Relaxed crystal structures

Ba2SrIr (Immm), relaxed in r2SCAN:
{"group": "Immm", "cell": {"a": 4.535, "b": 6.043, "c": 13.674}, "sites": [["Ba", "4i", 0, 0, 0.3542], ["Sr", "2a", 0, 0, 0], ["Ir", "2d", 0.5, 0, 0.5]]}

Ba2SrPd (Immm), relaxed in r2SCAN:
{"group": "Immm", "cell": {"a": 4.625, "b": 6.16, "c": 13.738}, "sites": [["Ba", "4i", 0, 0, 0.3454], ["Sr", "2a", 0, 0, 0], ["Pd", "2d", 0.5, 0, 0.5]]}

Ba2CaRh (Immm), relaxed in r2SCAN:
{"group": "Immm", "cell": {"a": 4.513, "b": 5.734, "c": 13.385}, "sites": [["Ba", "4i", 0, 0, 0.3508], ["Ca", "2a", 0, 0, 0], ["Rh", "2d", 0.5, 0, 0.5]]}

Ba3Rh (Immm), relaxed in r2SCAN:
{"group": "Immm", "cell": {"a": 4.534, "b": 6.208, "c": 13.768}, "sites": [["Ba", "4i", 0, 0, 0.3509], ["Ba", "2a", 0, 0, 0], ["Rh", "2d", 0.5, 0, 0.5]]}
